Relaxed surfaces of Pb5ZrHf4O15 (R3c)

Miller indices refer to the conventional cell with roughly a = 5.8 Å, c = 72.5 Å. A slab's termination, or an adsorbate's site, needn't be the most stable one. Unless it was free, the lattice is the bulk crystal's, which may come from another functional.

A (1 0 -1 10) slab (24 Hf, 90 O, 30 Pb and 6 Zr atoms), relaxed in r2SCAN with the first 50 atoms held:
150
Lattice="5.8499 0 0 0 29.4659 0 0 0 25.4534" pbc="T T F"
Zr 0 0.394 11.652
O 4.209 1.612 11.658
Hf 2.925 3.34 11.652
O 4.553 4.559 11.665
Hf 0 6.28 11.656
O 4.224 7.502 11.67
Hf 2.925 9.223 11.659
O 4.552 10.444 11.67
Hf 0 12.164 11.663
O 4.22 13.379 11.661
Zr 2.925 15.127 11.652
O 4.565 16.345 11.658
Hf 0 18.073 11.652
O 4.222 19.292 11.665
Hf 2.925 21.013 11.656
O 4.551 22.235 11.67
Hf 0 23.956 11.659
O 4.223 25.177 11.67
Hf 2.925 26.897 11.663
O 4.555 28.112 11.661
O 1.496 4.757 11.948
O 1.43 7.698 11.949
O 1.429 19.49 11.948
O 1.495 22.431 11.949
O 1.43 1.822 11.957
O 1.498 10.642 11.954
O 1.416 13.591 11.964
O 1.495 16.555 11.957
O 1.427 25.375 11.954
O 1.509 28.324 11.964
Pb 2.925 0.632 13.546
Pb 0 3.586 13.54
Pb 2.925 6.533 13.54
Pb 0 9.473 13.545
Pb 2.925 12.424 13.542
Pb 0 15.365 13.546
Pb 2.925 18.319 13.54
Pb 0 21.266 13.54
Pb 2.925 24.206 13.545
Pb 0 27.157 13.542
O 5.636 0.144 13.802
O 3.136 3.097 13.78
O 5.651 6.044 13.789
O 3.122 8.987 13.793
O 5.65 11.93 13.796
O 3.138 14.876 13.802
O 5.639 17.829 13.78
O 3.124 20.777 13.789
O 5.653 23.72 13.793
O 3.125 26.663 13.796
O 1.466 13.539 7.187
O 1.459 28.272 7.187
O 1.488 7.647 7.332
O 1.437 22.38 7.332
O 1.394 4.642 7.438
O 1.531 19.375 7.438
Hf 0.092 0.21 7.631
O 1.524 1.739 7.593
Hf 2.903 3.342 7.64
O 4.452 4.682 7.596
Hf 0.056 6.262 7.643
O 4.439 7.705 7.628
O 1.376 10.518 7.559
Zr 0.036 12.173 7.634
O 4.392 13.602 7.628
Hf 2.833 14.943 7.631
O 1.401 16.471 7.593
Hf 0.022 18.075 7.64
O 4.323 19.415 7.596
Hf 2.869 20.995 7.643
O 4.336 22.438 7.628
O 1.549 25.251 7.559
Zr 2.889 26.906 7.634
O 4.383 28.335 7.628
O 4.448 1.775 7.742
Hf 2.875 9.124 7.656
O 4.385 10.586 7.694
O 4.326 16.508 7.742
Hf 0.05 23.857 7.656
O 4.39 25.319 7.694
Pb 5.814 3.35 9.143
Pb 5.778 9.3 9.149
Pb 2.961 18.082 9.143
Pb 2.997 24.033 9.149
Pb 3.044 0.579 9.386
Pb 5.731 15.312 9.386
O 0.224 0.033 9.568
O 2.828 3.234 9.566
O 0.191 6.213 9.575
O 2.776 8.932 9.594
O 0.201 12.174 9.585
O 2.701 14.766 9.568
O 0.097 17.967 9.566
O 2.733 20.946 9.575
O 0.149 23.665 9.594
O 2.724 26.907 9.585
Pb 2.977 12.273 9.836
Pb 5.798 27.006 9.836
Pb 2.971 6.409 9.868
Pb 5.804 21.142 9.868
O 1.821 1.337 15.621
O 1.091 4.315 15.627
O 1.829 7.255 15.619
O 1.104 10.193 15.614
O 1.825 13.133 15.619
O 1.104 16.069 15.621
O 1.834 19.048 15.627
O 1.096 21.988 15.619
O 1.821 24.926 15.614
O 1.099 27.866 15.619
Hf 5.827 0.366 15.873
Zr 2.955 3.333 15.869
Hf 5.831 6.28 15.86
Hf 2.953 9.216 15.862
Hf 5.825 12.159 15.865
Hf 2.948 15.099 15.873
Zr 5.819 18.066 15.869
Hf 2.944 21.012 15.86
Hf 5.822 23.949 15.862
Hf 2.95 26.892 15.865
O 4.631 7.898 16.031
O 4.152 10.833 16.038
O 4.628 13.776 16.048
O 4.143 22.631 16.031
O 4.623 25.565 16.038
O 4.146 28.509 16.048
O 4.641 1.99 16.06
O 4.155 4.961 16.052
O 4.134 16.723 16.06
O 4.619 19.693 16.052
O 0.529 0.03 17.791
Pb 2.736 0.676 17.77
O 2.388 2.988 17.79
Pb 0.184 3.644 17.773
O 0.528 5.96 17.785
Pb 2.734 6.588 17.783
O 2.404 8.894 17.784
Pb 0.189 9.52 17.771
O 0.526 11.826 17.785
Pb 2.735 12.457 17.776
O 2.396 14.762 17.791
Pb 0.189 15.409 17.77
O 0.537 17.721 17.79
Pb 2.741 18.377 17.773
O 2.397 20.693 17.785
Pb 0.191 21.321 17.783
O 0.521 23.627 17.784
Pb 2.735 24.253 17.771
O 2.399 26.559 17.785
Pb 0.19 27.19 17.776

A (11-20) slab (32 Hf, 120 O, 40 Pb and 8 Zr atoms), relaxed in r2SCAN with the first 80 atoms held:
200
Lattice="10.1323 0 0 3.3774 24.1467 0 0 0 27.0346" pbc="T T F"
O 6.839 1.212 11.844
O 10.202 10.853 11.841
O 3.453 6.032 11.858
O 6.831 15.696 11.856
O 3.452 20.516 11.855
Zr 5.066 0.217 12.055
Pb 1.689 1.751 12.055
Hf 8.444 2.631 12.055
Pb 5.066 4.166 12.055
Hf 1.689 5.038 12.055
Pb 8.444 6.573 12.055
Hf 5.066 7.448 12.055
Pb 1.689 8.993 12.055
Hf 8.444 9.856 12.055
Pb 5.066 11.4 12.055
Zr 11.821 12.291 12.055
Pb 8.444 13.825 12.055
Hf 5.066 14.704 12.055
Pb 11.821 16.239 12.055
Hf 8.444 17.111 12.055
Pb 5.066 18.646 12.055
Hf 11.821 19.522 12.055
Pb 8.444 21.066 12.055
Hf 5.066 21.929 12.055
Pb 11.821 23.474 12.055
O 10.208 3.623 12.254
O 6.829 8.442 12.255
O 3.461 13.285 12.266
O 10.208 18.105 12.252
O 6.825 22.926 12.268
O 6.051 13.285 13.339
O 9.438 22.926 13.35
O 2.668 3.623 13.352
O 9.424 8.442 13.353
O 2.666 18.105 13.353
O 7.389 3.623 13.484
O 4.011 8.442 13.482
O 10.752 13.285 13.485
O 7.391 18.105 13.484
O 4.002 22.926 13.471
O 9.063 1.212 13.55
O 5.702 6.032 13.55
O 2.313 10.853 13.563
O 9.077 15.696 13.551
O 5.7 20.516 13.553
O 4.362 1.212 13.695
O 0.977 6.032 13.681
O 7.749 10.853 13.685
O 4.356 15.696 13.683
O 11.112 20.516 13.682
O 1.773 1.212 14.769
O 8.519 6.032 14.783
O 5.136 10.853 14.766
O 11.897 15.696 14.78
O 8.518 20.516 14.78
Zr 10.132 0.217 14.98
Pb 6.755 1.751 14.98
Hf 3.377 2.631 14.98
Pb 10.132 4.166 14.98
Hf 6.755 5.038 14.98
Pb 3.377 6.573 14.98
Hf 10.132 7.448 14.98
Pb 6.755 8.993 14.98
Hf 3.377 9.856 14.98
Pb 10.132 11.4 14.98
Zr 6.755 12.291 14.98
Pb 3.377 13.825 14.98
Hf 10.132 14.704 14.98
Pb 6.755 16.239 14.98
Hf 3.377 17.111 14.98
Pb 10.132 18.646 14.98
Hf 6.755 19.522 14.98
Pb 3.377 21.066 14.98
Hf 10.132 21.929 14.98
Pb 6.755 23.474 14.98
O 5.142 3.623 15.179
O 1.763 8.442 15.18
O 8.527 13.285 15.191
O 5.142 18.105 15.177
O 11.891 22.926 15.193
Pb 8.03 6.717 6.738
Pb 7.496 23.318 7.236
Pb 10.167 18.199 7.368
O 9.842 8.1 7.452
O 2.903 9.9 7.481
O 6.135 5.77 7.619
O 9.598 22.962 7.63
O 9.279 0.866 7.727
Pb 10.917 10.114 7.72
O 12.275 18.171 7.795
O 4.45 1.174 7.865
O 2.696 3.911 7.94
O 9.441 16.274 8.004
O 5.516 20.763 8.142
Pb 3.885 5.736 8.409
Pb 7.182 0.831 8.486
O 8.624 6.002 8.741
O 5.344 11.063 8.817
O 12.059 15.521 8.835
O 8.495 20.439 8.829
Pb 0.687 3.688 8.938
O 8.51 13.471 8.917
O 5.131 17.969 8.985
O 1.729 1.426 9.066
Hf 3.588 2.41 9.125
Hf 3.18 17.183 9.108
Pb 3.522 20.896 9.113
Hf 10.045 14.814 9.174
Hf 6.696 19.652 9.184
Zr 0.122 0.248 9.267
Hf 3.714 9.914 9.26
Hf 10.012 21.837 9.299
O 5.046 3.961 9.413
Hf 6.878 4.999 9.372
Hf 10.149 7.468 9.354
Zr 6.888 12.226 9.361
Pb 3.175 13.673 9.354
Pb 6.622 16.193 9.358
O 11.719 23.045 9.431
O 1.515 8.831 9.521
O 4.342 22.71 10.278
O 7.843 3.613 10.404
O 4.388 8.476 10.441
O 11.274 13.453 10.388
O 4.178 15.603 10.414
O 7.557 17.96 10.371
O 10.926 6.006 10.484
O 5.816 13.362 10.527
O 2.24 3.558 10.629
O 9.007 8.384 10.614
O 2.881 11.091 10.646
O 10.875 20.538 10.607
O 9.012 22.872 10.573
O 12.62 18.051 10.672
O 9.488 1.2 10.822
O 6.214 6.092 10.83
O 7.517 11.107 10.762
O 9.43 15.664 10.809
O 4.062 1.477 10.861
O 6.1 20.435 10.871
O 7.741 3.591 16.225
O 4.411 8.361 16.164
O 11.177 13.273 16.213
O 5.751 13.55 16.173
O 7.903 18.165 16.205
O 9.206 23.18 16.273
O 10.931 5.978 16.362
O 9.187 8.465 16.428
O 3.929 15.631 16.406
O 10.696 20.458 16.42
O 4.569 23.164 16.388
O 4.127 1.288 16.508
O 7.323 10.798 16.462
O 9.585 1.379 16.646
O 2.489 3.53 16.621
O 9.531 15.686 16.63
O 12.615 18.08 16.55
O 6.077 20.549 16.594
O 5.868 5.887 16.663
O 2.654 10.636 16.756
O 3.203 20.905 17.514
O 10.03 10.971 17.603
O 6.735 16.035 17.622
Zr 5.2 0.153 17.674
Pb 1.486 1.599 17.68
Pb 4.933 4.119 17.677
Hf 8.323 9.764 17.735
Hf 8.567 17.072 17.663
Hf 11.838 19.542 17.68
Zr 1.811 12.322 17.768
Hf 5.403 21.987 17.774
Hf 8.357 2.74 17.861
Hf 1.492 5.11 17.927
Hf 5.008 7.579 17.85
Pb 1.833 8.823 17.921
Hf 5.277 14.484 17.91
O 3.443 5.895 18.049
O 3.418 13.499 17.969
O 6.822 1.398 18.118
Pb 2.376 15.761 18.096
O 10.37 3.448 18.2
O 6.807 8.366 18.205
O 7.033 23.137 18.218
O 10.313 18.075 18.294
Pb 8.871 12.905 18.549
Pb 5.573 17.81 18.625
O 3.827 8.69 18.893
O 7.753 4.201 19.03
O 4.385 15.985 19.095
O 10.586 6.098 19.239
O 6.138 13.248 19.17
O 10.968 12.939 19.308
Pb 12.606 22.187 19.315
O 7.909 10.888 19.404
O 7.824 17.844 19.415
O 11.53 20.174 19.582
O 4.592 21.974 19.553
Pb 8.478 6.126 19.667
Pb 5.807 11.245 19.798
Pb 9.719 18.79 20.296

A (1 0 -1 10) slab (24 Hf, 90 O, 30 Pb and 6 Zr atoms), relaxed in r2SCAN with the first 50 atoms held:
150
Lattice="5.8499 0 0 0 29.4659 0 0 0 25.8783" pbc="T T F"
Pb 2.925 0.632 11.657
Pb 0 3.586 11.652
Pb 2.925 6.533 11.652
Pb 0 9.473 11.656
Pb 2.925 12.424 11.653
Pb 0 15.365 11.657
Pb 2.925 18.319 11.652
Pb 0 21.266 11.652
Pb 2.925 24.206 11.656
Pb 0 27.157 11.653
O 5.636 0.144 11.913
O 3.136 3.097 11.892
O 5.651 6.044 11.9
O 3.122 8.987 11.904
O 5.65 11.93 11.907
O 3.138 14.876 11.913
O 5.639 17.829 11.892
O 3.124 20.777 11.9
O 5.653 23.72 11.904
O 3.125 26.663 11.907
Hf 0 0.334 13.926
O 1.63 1.549 13.924
Zr 2.925 3.297 13.915
O 1.284 4.516 13.921
Hf 0 6.243 13.915
O 1.628 7.463 13.928
Hf 2.925 9.183 13.919
O 1.299 10.406 13.933
Hf 0 12.126 13.922
O 1.627 13.347 13.933
Hf 2.925 15.067 13.926
O 1.295 16.282 13.924
Zr 0 18.03 13.915
O 1.641 19.249 13.921
Hf 2.925 20.976 13.915
O 1.297 22.196 13.928
Hf 0 23.916 13.919
O 1.626 25.139 13.933
Hf 2.925 26.859 13.922
O 1.298 28.08 13.933
O 4.434 1.761 14.227
O 4.355 4.725 14.22
O 4.421 7.66 14.211
O 4.354 10.601 14.212
O 4.423 13.545 14.217
O 4.341 16.494 14.227
O 4.42 19.458 14.22
O 4.354 22.393 14.211
O 4.42 25.334 14.212
O 4.352 28.278 14.217
Pb 2.761 0.962 7.597
Pb 0.17 3.892 7.644
Pb 2.719 12.74 7.648
Pb 0.164 15.695 7.597
Pb 2.755 18.625 7.644
Pb 0.206 27.473 7.648
Pb 2.712 6.831 7.706
Pb 0.226 9.782 7.697
Pb 0.213 21.564 7.706
Pb 2.699 24.515 7.697
O 0.594 0.204 7.821
O 2.36 3.142 7.818
O 0.504 6.083 7.812
O 2.423 9.048 7.817
O 0.544 11.998 7.829
O 2.33 14.937 7.821
O 0.565 17.874 7.818
O 2.421 20.816 7.812
O 0.502 23.781 7.817
O 2.381 26.731 7.829
O 4.152 1.606 9.5
O 4.584 4.56 9.538
O 4.182 13.391 9.529
O 4.622 16.339 9.5
O 4.191 19.293 9.538
O 4.592 28.124 9.529
O 4.21 7.529 9.566
O 4.575 10.473 9.562
O 4.565 22.262 9.566
O 4.2 25.205 9.562
Zr 5.841 0.449 9.832
Hf 2.926 3.38 9.826
Hf 5.836 6.321 9.829
Hf 2.948 9.279 9.832
Hf 5.832 12.225 9.836
Zr 2.934 15.182 9.832
Hf 5.849 18.113 9.826
Hf 2.939 21.054 9.829
Hf 5.827 24.012 9.832
Hf 2.943 26.958 9.836
O 1.481 4.756 10.016
O 1.473 7.672 9.975
O 1.454 10.621 9.998
O 1.439 13.59 10.045
O 1.444 19.489 10.016
O 1.452 22.405 9.975
O 1.471 25.353 9.998
O 1.486 28.323 10.045
O 1.423 1.838 10.057
O 1.502 16.571 10.057
O 0.212 0.234 16.007
O 2.699 3.116 16.013
O 0.191 6.132 16.008
O 2.704 9.067 16.003
O 0.196 11.985 16.004
O 2.713 14.967 16.007
O 0.226 17.849 16.013
O 2.734 20.865 16.008
O 0.221 23.8 16.003
O 2.729 26.718 16.004
Pb 3.035 0.5 16.073
Pb 5.755 9.356 16.093
Pb 5.739 15.233 16.073
Pb 3.02 24.089 16.093
Pb 5.757 3.454 16.224
Pb 3.056 6.359 16.203
Pb 3.005 12.264 16.249
Pb 3.018 18.187 16.224
Pb 5.718 21.092 16.203
Pb 5.769 26.997 16.249
Hf 0.065 0.338 17.931
O 4.393 1.768 17.868
Hf 2.853 3.242 17.936
O 4.355 4.709 17.851
Zr 0.077 6.255 17.949
O 4.372 7.667 17.871
Hf 2.859 9.185 17.925
O 4.376 10.619 17.87
Hf 0.06 12.121 17.929
O 4.385 13.549 17.882
Hf 2.86 15.071 17.931
O 4.381 16.501 17.868
Hf 0.072 17.975 17.936
O 4.419 19.442 17.851
Zr 2.848 20.988 17.949
O 4.403 22.4 17.871
Hf 0.066 23.918 17.925
O 4.399 25.352 17.87
Hf 2.865 26.854 17.929
O 4.39 28.282 17.882
O 1.4 4.652 18.137
O 1.528 13.497 18.146
O 1.525 19.384 18.137
O 1.397 28.23 18.146
O 1.499 1.723 18.228
O 1.528 7.627 18.215
O 1.415 10.58 18.172
O 1.426 16.456 18.228
O 1.397 22.36 18.215
O 1.51 25.313 18.172

A (10-14) slab (24 Hf, 90 O, 30 Pb and 6 Zr atoms), relaxed in r2SCAN with the first 60 atoms held:
150
Lattice="5.8499 0 0 0 25.0737 0 0 0 29.2803" pbc="T T F"
O 1.63 6.999 12.023
O 4.22 19.536 12.023
O 4.434 7.099 12.379
O 1.416 19.636 12.379
Pb 0 2.69 12.507
Pb 0 15.227 12.507
O 2.728 2.149 12.58
Zr 2.925 8.652 12.593
O 3.122 14.686 12.58
Zr 2.925 21.188 12.593
O 1.284 9.799 13.003
O 4.565 22.336 13.003
O 4.355 9.898 13.354
O 1.495 22.434 13.354
Pb 2.925 5.476 13.481
Pb 2.925 18.012 13.481
O 0.2 4.925 13.558
Hf 0 11.431 13.569
O 5.65 17.462 13.558
Hf 0 23.968 13.569
O 4.222 0.041 13.985
O 1.628 12.577 13.985
O 1.429 0.134 14.318
O 4.421 12.67 14.318
Hf 2.925 1.667 14.547
O 2.711 7.703 14.539
Pb 0 8.249 14.459
Hf 2.925 14.204 14.547
O 3.138 20.24 14.539
Pb 0 20.786 14.459
O 4.551 2.816 14.964
O 1.299 15.353 14.964
O 1.495 2.908 15.293
O 4.354 15.445 15.293
Pb 2.925 11.039 15.432
Pb 2.925 23.576 15.432
Hf 0 4.443 15.524
O 0.211 10.497 15.497
Hf 0 16.98 15.524
O 5.639 23.034 15.497
O 4.223 5.591 15.938
O 1.627 18.128 15.938
O 1.427 5.685 16.272
O 4.423 18.221 16.272
Pb 0 1.282 16.408
Pb 0 13.819 16.408
O 3.124 0.739 16.481
Hf 2.925 7.217 16.501
O 2.726 13.276 16.481
Hf 2.925 19.754 16.501
O 4.555 8.364 16.901
O 1.295 20.901 16.901
O 1.509 8.464 17.258
O 4.341 21.001 17.258
Pb 2.925 4.055 17.386
Pb 2.925 16.592 17.386
O 5.653 3.514 17.459
Zr 0 10.016 17.472
O 0.197 16.051 17.459
Zr 0 22.553 17.472
O 0.428 5.732 7.108
O 5.422 18.269 7.108
O 4.229 8.582 7.795
O 1.621 21.119 7.795
Pb 3.296 1.307 7.879
O 5.514 1.322 7.878
Pb 2.554 13.844 7.879
O 0.336 13.859 7.878
Zr 5.829 7.388 7.968
Zr 0.021 19.925 7.968
Pb 0.441 3.855 8.39
O 1.568 8.446 8.435
Pb 5.409 16.391 8.39
O 4.282 20.983 8.435
O 2.804 3.399 8.631
O 3.046 15.936 8.631
Hf 3.04 9.915 8.791
Hf 2.81 22.451 8.791
O 4.503 11.262 9.121
O 1.347 23.798 9.121
O 1.541 11.252 9.199
O 4.309 23.788 9.199
Hf 0.017 0.276 9.537
Hf 5.832 12.813 9.537
O 5.448 6.568 9.752
Pb 2.927 6.707 9.828
O 0.402 19.105 9.752
Pb 2.923 19.244 9.828
O 4.197 1.413 10.268
O 1.449 1.482 10.25
O 1.653 13.95 10.268
O 4.401 14.019 10.25
Hf 2.885 3.047 10.644
O 3.2 9.031 10.557
Pb 0.127 9.789 10.606
Hf 2.965 15.583 10.644
O 2.65 21.568 10.557
Pb 5.723 22.326 10.606
O 1.313 4.328 10.954
O 4.537 16.865 10.954
O 4.334 4.338 11.296
O 1.515 16.875 11.296
O 0.006 11.887 11.549
O 5.844 24.424 11.549
Pb 2.92 12.464 11.633
Pb 2.93 25.001 11.633
Hf 5.824 5.82 11.662
Hf 0.026 18.357 11.662
O 4.257 11.238 17.651
O 1.592 23.775 17.651
Pb 0.043 6.791 18.226
Pb 5.807 19.328 18.226
O 3.164 6.293 18.396
O 1.428 11.258 18.355
O 2.686 18.83 18.396
O 4.421 23.795 18.355
Hf 2.847 0.223 18.458
Hf 3.002 12.76 18.458
O 1.132 1.357 18.638
O 4.718 13.894 18.638
O 4.084 1.719 19.237
O 1.766 14.256 19.237
O 5.579 8.923 19.322
O 0.271 21.46 19.322
Hf 5.816 3.059 19.519
Hf 0.034 15.596 19.519
O 1.758 4.112 19.871
O 4.092 16.649 19.871
O 4.47 4.385 20.227
Pb 2.535 9.963 20.197
O 1.38 16.922 20.227
Pb 3.315 22.499 20.197
Hf 3.019 5.834 20.292
Hf 2.831 18.371 20.292
O 3.359 12.11 20.407
O 2.491 24.647 20.407
Pb 5.658 12.409 20.506
Pb 0.192 24.946 20.506
O 1.288 6.854 20.673
O 4.562 19.39 20.673
Pb 2.808 2.376 21.141
Hf 5.808 8.193 21.11
Pb 3.042 14.913 21.141
Hf 0.042 20.73 21.11
O 0.484 1.991 21.165
O 5.366 14.528 21.165
O 4.081 7.188 21.31
O 1.768 19.725 21.31
O 0.863 9.777 21.773
O 4.987 22.314 21.773

A (10-17) slab (24 Hf, 90 O, 30 Pb and 6 Zr atoms), relaxed in r2SCAN with the first 55 atoms held:
150
Lattice="5.8499 0 0 -2.9249 26.8849 0 0 0 28.4407" pbc="T T F"
O 5.639 0.309 11.84
O 4.209 13.727 11.789
Pb 0 3.741 12.134
O 1.43 13.887 12.117
Hf 2.925 15.434 12.05
O 3.124 3.22 12.304
O -1.297 16.637 12.252
Hf 0 18.339 12.509
Pb 2.925 6.646 12.592
O 1.496 16.789 12.562
O -1.626 19.544 12.711
O -0.197 6.127 12.762
Pb 0 9.562 13.045
O 1.43 19.694 13.017
Hf 2.925 21.246 12.966
O 3.125 9.035 13.22
O -1.298 22.45 13.165
Hf 0 24.151 13.424
Pb 2.925 12.467 13.503
O 1.498 22.602 13.476
O -1.63 25.352 13.609
O -0.214 11.944 13.681
Zr 0 0.195 13.87
O 1.416 25.514 13.941
Pb 0 15.387 13.954
O 1.641 1.398 14.065
O 3.136 14.865 14.115
Hf 2.925 3.106 14.325
O 4.42 1.559 14.392
Pb 2.925 18.298 14.409
O 1.297 4.308 14.527
O -0.199 17.777 14.579
O 4.354 4.46 14.837
Hf 0 6.01 14.784
Pb 0 21.202 14.867
O 1.626 7.216 14.986
O 3.122 20.683 15.037
Hf 2.925 8.917 15.241
O 4.42 7.366 15.292
Pb 2.925 24.118 15.32
O 1.298 10.122 15.44
O -0.2 23.591 15.495
Hf 0 11.822 15.699
Pb 2.925 0.138 15.778
O 4.352 10.274 15.751
O 1.63 13.023 15.884
O -2.711 26.501 15.956
Zr 2.925 14.751 16.145
Pb 0 3.058 16.229
O -1.416 13.186 16.216
O 1.284 15.954 16.34
O 2.714 2.537 16.391
Hf 0 17.662 16.6
Pb 2.925 5.969 16.684
O -1.495 16.115 16.668
O -0.612 11.663 7.275
O 1.678 14.436 7.376
Pb 2.717 1.791 7.623
Hf 0.004 13.435 7.746
O 0.604 1.424 7.909
O -1.425 14.726 7.871
Hf 2.79 15.992 8.109
Pb 0.06 4.438 8.172
O 1.257 17.323 8.152
O 2.282 3.915 8.31
O -1.594 17.449 8.457
Hf 0.01 18.985 8.551
O 1.541 20.253 8.576
O 0.405 6.684 8.691
Pb -0.562 10.013 8.725
Pb 2.653 7.294 8.838
O -1.507 20.312 8.759
Hf 2.85 21.92 9.007
O 1.355 23.202 8.961
O 3.03 9.627 9.082
O -1.465 23.2 9.238
Zr 0.037 24.796 9.448
O 1.482 26.156 9.383
O 0.373 13.02 9.631
Hf -0.043 0.818 9.661
O 4.125 2.108 9.679
Pb 2.779 12.888 9.792
O -1.488 26.143 9.787
Pb -0.173 16.079 9.89
O 2.67 15.427 9.986
O 4.622 4.931 10.248
Pb 2.974 18.946 10.236
Hf 2.883 3.684 10.281
O 0.109 18.502 10.437
O 1.338 2.243 10.478
Hf -0.011 6.632 10.707
O 1.587 5.204 10.783
O 4.242 7.867 10.855
O 2.777 21.395 10.881
Pb -0.14 21.868 10.875
O 1.497 8.06 10.951
Hf 2.951 9.597 11.142
O 4.612 10.85 11.09
O 0.162 24.254 11.344
O 1.633 11.111 11.426
Pb 2.984 24.891 11.395
Zr -0.001 12.523 11.693
Pb 2.76 0.807 11.908
O 1.614 18.872 16.466
O 0.233 5.488 16.823
O 1.125 21.653 17.048
Hf 2.867 20.569 17.112
O -1.401 19.038 17.238
O 2.742 8.36 17.258
Pb -0.07 8.85 17.512
O -1.683 22.111 17.507
O 1.818 24.512 17.509
Hf -0.032 23.467 17.571
O 0.13 11.348 17.743
Pb -0.038 14.614 17.939
O 4.052 0.54 17.966
Pb 2.957 11.704 17.966
O -1.207 25.076 18.022
Hf -2.871 26.385 18.024
O 2.679 14.216 18.214
O 4.774 3.517 18.369
O 1.218 1.117 18.478
Zr 2.958 2.385 18.453
O 0.31 16.961 18.59
Hf 0.056 5.357 18.941
O 1.824 4.055 19.027
O 4.165 6.565 19.106
O 2.439 20.118 19.063
Hf 2.834 8.312 19.199
Pb 3.318 18.03 19.19
Pb 0.183 20.622 19.189
O 1.415 6.803 19.385
O 4.435 9.572 19.387
O 1.431 9.683 19.543
O 0.502 22.91 19.456
Pb 2.73 23.478 19.491
Hf 0.006 11.246 19.692
O 4.229 12.423 19.907
O 2.411 25.786 19.885
Pb 0.223 26.374 19.97
O 1.412 12.56 20.151
Hf 2.857 14.068 20.154
O 3.51 1.843 20.346
O -1.308 15.208 20.323
Pb -0.136 2.362 20.441
Zr 0.062 16.585 20.509
O 5.325 4.607 20.725
Pb 3.078 5.144 20.689
O -0.843 18.276 20.816
O 1.75 15.53 20.944
